Relaxed structures from a DFT study of SiH2 adsorbed on Sc/Si-terminated ScSi(010) (axes c < a < b)

They can include metastable forms and reference structures, such as a clean host or a free molecule. Learned potentials proposed many of the starting structures, and made any amorphous part.

A slab (H2Sc32Si33), relaxed in rev-vdW-DF2 with the first 32 atoms held:
67
Lattice="10.8048 0 0 -0.896 10.7675 0 0 0 22.5" pbc="T T F"
Sc 0.619 0.673 6
Sc 6.022 0.673 6
Sc 3.096 3.365 6
Sc 8.499 3.365 6
Sc 0.171 6.057 6
Sc 5.574 6.057 6
Sc 2.648 8.749 6
Sc 8.051 8.749 6
Si 3.321 0.673 6.562
Si 8.723 0.673 6.562
Si 0.395 3.365 6.562
Si 5.798 3.365 6.562
Si 2.873 6.057 6.562
Si 8.275 6.057 6.562
Si -0.053 8.749 6.562
Si 5.35 8.749 6.562
Si 4.559 2.019 8.182
Si 9.961 2.019 8.182
Si 1.634 4.711 8.182
Si 7.036 4.711 8.182
Si 4.111 7.403 8.182
Si 9.514 7.403 8.182
Si 1.186 10.095 8.182
Si 6.588 10.095 8.182
Sc 1.858 2.019 8.744
Sc 7.26 2.019 8.744
Sc 4.335 4.711 8.744
Sc 9.738 4.711 8.744
Sc 1.41 7.403 8.744
Sc 6.812 7.403 8.744
Sc 3.887 10.095 8.744
Sc 9.289 10.095 8.744
Sc 4.585 2.012 10.944
Sc 9.949 2.031 10.927
Sc 1.625 4.736 10.944
Sc 7.044 4.703 10.937
Sc 4.103 7.41 10.937
Sc 9.522 7.377 10.944
Sc 1.199 10.082 10.927
Sc 6.563 10.101 10.944
Si 1.902 2.066 11.443
Si 9.246 10.047 11.443
Si 7.264 2.007 11.53
Si 4.332 4.708 11.492
Si 9.749 4.708 11.53
Si 1.398 7.405 11.53
Si 6.815 7.405 11.493
Si 3.884 10.106 11.53
Si 0.62 0.673 12.822
Si 3.106 3.375 13.146
Si 8.48 3.382 13.137
Si 2.667 8.731 13.137
Si 8.041 8.738 13.146
Si 6.022 0.673 13.216
Si 0.171 6.056 13.216
Si 5.574 6.056 13.157
Sc 5.794 3.376 13.591
Sc 2.884 6.053 13.592
Sc 8.263 6.06 13.591
Sc 5.354 8.738 13.591
Sc 3.179 0.64 13.703
Sc 8.866 0.706 13.704
Sc 0.374 3.22 13.704
Sc -0.032 8.893 13.703
H 10.082 1.908 14.887
H 1.064 10.207 14.889
Si 0.621 0.671 15.193

A slab (H2Sc32Si33), relaxed in rev-vdW-DF2 with the first 32 atoms held:
67
Lattice="10.8048 0 0 -0.896 10.7675 0 0 0 22.5" pbc="T T F"
Sc 0.619 0.673 6
Sc 6.022 0.673 6
Sc 3.096 3.365 6
Sc 8.499 3.365 6
Sc 0.171 6.057 6
Sc 5.574 6.057 6
Sc 2.648 8.749 6
Sc 8.051 8.749 6
Si 3.321 0.673 6.562
Si 8.723 0.673 6.562
Si 0.395 3.365 6.562
Si 5.798 3.365 6.562
Si 2.873 6.057 6.562
Si 8.275 6.057 6.562
Si -0.053 8.749 6.562
Si 5.35 8.749 6.562
Si 4.559 2.019 8.182
Si 9.961 2.019 8.182
Si 1.634 4.711 8.182
Si 7.036 4.711 8.182
Si 4.111 7.403 8.182
Si 9.514 7.403 8.182
Si 1.186 10.095 8.182
Si 6.588 10.095 8.182
Sc 1.858 2.019 8.744
Sc 7.26 2.019 8.744
Sc 4.335 4.711 8.744
Sc 9.738 4.711 8.744
Sc 1.41 7.403 8.744
Sc 6.812 7.403 8.744
Sc 3.887 10.095 8.744
Sc 9.289 10.095 8.744
Sc 9.959 2.023 10.944
Sc 1.615 4.705 10.944
Sc 7.039 4.706 10.936
Sc 4.102 7.416 10.925
Sc 9.533 7.407 10.938
Sc 1.194 10.091 10.942
Sc 6.589 10.118 10.949
Sc 4.564 2.002 10.952
Si 4.3 4.673 11.446
Si 6.85 7.452 11.446
Si 1.862 2.017 11.501
Si 7.253 2.026 11.527
Si 9.73 4.715 11.505
Si 1.413 7.401 11.51
Si 3.898 10.094 11.522
Si 9.293 10.098 11.494
Si 5.558 6.077 12.881
Si 0.624 0.672 13.16
Si 6.027 0.67 13.198
Si 3.101 3.35 13.159
Si 8.503 3.368 13.166
Si 0.164 6.056 13.166
Si 2.656 8.745 13.153
Si 8.058 8.75 13.157
Sc 3.321 0.67 13.59
Sc 8.736 0.671 13.591
Sc 0.401 3.365 13.585
Sc 2.908 6.035 13.619
Sc 8.239 6.056 13.594
Sc -0.053 8.752 13.582
Sc 5.799 3.445 13.66
Sc 5.37 8.673 13.662
Si 5.359 5.872 15.213
H 3.816 6.191 15.482
H 5.723 7.369 15.562

A slab (H2Sc32Si33), relaxed in rev-vdW-DF2 with the first 32 atoms held:
67
Lattice="10.8048 0 0 -0.896 10.7675 0 0 0 22.5" pbc="T T F"
Sc 0.619 0.673 6
Sc 6.022 0.673 6
Sc 3.096 3.365 6
Sc 8.499 3.365 6
Sc 0.171 6.057 6
Sc 5.574 6.057 6
Sc 2.648 8.749 6
Sc 8.051 8.749 6
Si 3.321 0.673 6.562
Si 8.723 0.673 6.562
Si 0.395 3.365 6.562
Si 5.798 3.365 6.562
Si 2.873 6.057 6.562
Si 8.275 6.057 6.562
Si -0.053 8.749 6.562
Si 5.35 8.749 6.562
Si 4.559 2.019 8.182
Si 9.961 2.019 8.182
Si 1.634 4.711 8.182
Si 7.036 4.711 8.182
Si 4.111 7.403 8.182
Si 9.514 7.403 8.182
Si 1.186 10.095 8.182
Si 6.588 10.095 8.182
Sc 1.858 2.019 8.744
Sc 7.26 2.019 8.744
Sc 4.335 4.711 8.744
Sc 9.738 4.711 8.744
Sc 1.41 7.403 8.744
Sc 6.812 7.403 8.744
Sc 3.887 10.095 8.744
Sc 9.289 10.095 8.744
Sc 9.981 2.001 10.907
Sc 7.017 4.728 10.906
Sc 4.139 7.377 10.944
Sc 1.159 10.12 10.944
Sc 4.521 2.014 10.951
Sc 1.673 4.715 10.951
Sc 9.515 7.441 10.951
Sc 6.588 10.055 10.951
Si 7.207 1.96 11.435
Si 9.792 4.769 11.435
Si 1.843 2.041 11.548
Si 4.35 4.688 11.548
Si 1.421 7.415 11.474
Si 6.836 7.389 11.548
Si 3.876 10.082 11.474
Si 9.266 10.107 11.548
Si 8.499 3.364 12.768
Si 5.977 0.624 13.12
Si 0.217 6.106 13.121
Si 2.649 8.748 13.147
Si 0.595 0.695 13.178
Si 3.097 3.365 13.234
Si 5.599 6.034 13.178
Si 8.051 8.748 13.234
Sc 3.314 0.658 13.592
Sc 2.88 6.071 13.592
Sc 5.336 8.74 13.592
Sc -0.039 8.756 13.592
Sc 8.679 0.833 13.707
Sc 5.962 3.334 13.707
Sc 0.231 3.395 13.708
Sc 8.319 5.895 13.707
H 7.289 2.05 14.789
H 9.714 4.685 14.78
Si 8.499 3.365 15.135

A slab (H2Sc32Si33), relaxed in rev-vdW-DF2 with the first 32 atoms held:
67
Lattice="10.8048 0 0 -0.896 10.7675 0 0 0 22.5" pbc="T T F"
Sc 0.619 0.673 6
Sc 6.022 0.673 6
Sc 3.096 3.365 6
Sc 8.499 3.365 6
Sc 0.171 6.057 6
Sc 5.574 6.057 6
Sc 2.648 8.749 6
Sc 8.051 8.749 6
Si 3.321 0.673 6.562
Si 8.723 0.673 6.562
Si 0.395 3.365 6.562
Si 5.798 3.365 6.562
Si 2.873 6.057 6.562
Si 8.275 6.057 6.562
Si -0.053 8.749 6.562
Si 5.35 8.749 6.562
Si 4.559 2.019 8.182
Si 9.961 2.019 8.182
Si 1.634 4.711 8.182
Si 7.036 4.711 8.182
Si 4.111 7.403 8.182
Si 9.514 7.403 8.182
Si 1.186 10.095 8.182
Si 6.588 10.095 8.182
Sc 1.858 2.019 8.744
Sc 7.26 2.019 8.744
Sc 4.335 4.711 8.744
Sc 9.738 4.711 8.744
Sc 1.41 7.403 8.744
Sc 6.812 7.403 8.744
Sc 3.887 10.095 8.744
Sc 9.289 10.095 8.744
Sc 4.578 2.025 10.944
Sc 9.959 2.024 10.936
Sc 7.039 4.707 10.944
Sc 4.104 7.406 10.942
Sc 9.513 7.379 10.949
Sc 1.195 10.082 10.925
Sc 6.569 10.09 10.938
Sc 1.629 4.728 10.951
Si 1.893 2.057 11.446
Si 9.252 10.045 11.447
Si 7.268 2.014 11.505
Si 4.331 4.713 11.501
Si 9.745 4.703 11.528
Si 1.399 7.403 11.522
Si 6.809 7.399 11.494
Si 3.884 10.097 11.51
Si 0.635 0.653 12.881
Si 6.029 0.674 13.166
Si 3.092 3.38 13.159
Si 8.495 3.362 13.166
Si 0.166 6.059 13.198
Si 5.569 6.058 13.16
Si 8.044 8.747 13.157
Si 2.641 8.753 13.153
Sc 3.286 0.696 13.619
Sc 8.759 0.674 13.594
Sc 5.792 3.365 13.585
Sc 2.872 6.06 13.59
Sc 8.262 6.059 13.591
Sc 5.35 8.745 13.582
Sc 0.394 3.285 13.659
Sc -0.073 8.823 13.662
Si 0.833 0.854 15.214
H 2.377 0.544 15.483
H -0.423 10.123 15.563
